Relaxed crystal structures

Ti4O4N (I4/m), relaxed in r2SCAN:
{"group": "I4/m", "cell": {"a": 6.663, "c": 4.1}, "sites": [["Ti", "8h", 0.1044, 0.2756, 0], ["N", "2a", 0, 0, 0], ["O", "8h", 0.1839, 0.5957, 0]]}

Ti4TaTe4 (I4/m), relaxed in r2SCAN:
{"group": "I4/m", "cell": {"a": 10.339, "c": 3.946}, "sites": [["Ta", "2a", 0, 0, 0], ["Te", "8h", 0.0695, 0.2742, 0], ["Ti", "8h", 0.3235, 0.3976, 0]]}

AlTi4N4 (I4/m), relaxed in r2SCAN:
{"group": "I4/m", "cell": {"a": 6.631, "c": 4.205}, "sites": [["Al", "2a", 0, 0, 0], ["N", "8h", 0.0971, 0.2893, 0], ["Ti", "8h", 0.1898, 0.6034, 0]]}
